Relaxed structures: P42/mnm RuO2(100) on F-43m AlP(110)

3 cells of RuO2(100) on 2 of AlP(110), with [01-1] along [001]; the film is strained by +1.4% and −0.2% in the plane and −0.7% along its normal. The learned potential PET-MAD placed the film on the substrate, for up to three pairs of terminations. DFT then relaxed up to 6 Å on each side of the interface, with the rest of the substrate held and the rest of the film rigid, and the same atoms of each slab alone.

The strained slab of P42/mnm RuO2(100) alone (36 O and 18 Ru atoms), relaxed in r2SCAN+rVV10:
54
Lattice="0 5.4636 0 -7.7267 0 0 0 0 26.88" pbc="T T F"
O -4.586 1.384 6.966
O -2.01 3.205 6.965
O -7.162 5.027 6.965
Ru -5.555 0.021 7.891
Ru -2.979 1.842 7.891
Ru -0.403 3.663 7.891
O -3.706 0.137 8.729
O -1.13 1.959 8.729
O -6.281 3.78 8.729
O -6.303 1.079 9.257
O -3.727 2.9 9.257
O -1.151 4.721 9.257
Ru -0.356 0.866 10.11
Ru -5.507 2.687 10.11
Ru -2.932 4.508 10.11
O -2.143 0.662 10.973
O -7.294 2.483 10.973
O -4.718 4.304 10.973
O -4.72 1.576 11.475
O -2.144 3.397 11.475
O -7.295 5.218 11.474
Ru -2.94 1.79 12.338
Ru -0.364 3.612 12.338
Ru -5.516 5.433 12.338
O -3.733 0.177 13.195
O -1.157 1.998 13.195
O -6.308 3.819 13.195
O -6.311 1.087 13.681
O -3.735 2.908 13.681
O -1.16 4.729 13.681
Ru -0.36 0.879 14.549
Ru -5.511 2.7 14.549
Ru -2.935 4.521 14.549
O -2.142 0.665 15.406
O -7.293 2.486 15.406
O -4.717 4.308 15.406
O -4.718 1.573 15.913
O -2.142 3.394 15.913
O -7.293 5.216 15.913
Ru -2.934 1.782 16.775
Ru -0.358 3.604 16.775
Ru -5.509 5.425 16.775
O -3.729 0.174 17.638
O -1.153 1.995 17.638
O -6.304 3.816 17.638
O -6.285 1.062 18.16
O -3.709 2.883 18.16
O -1.134 4.704 18.16
Ru -0.405 0.939 19.003
Ru -5.557 2.76 19.003
Ru -2.981 4.582 19.003
O -2.025 0.494 19.912
O -7.176 2.316 19.912
O -4.6 4.137 19.912
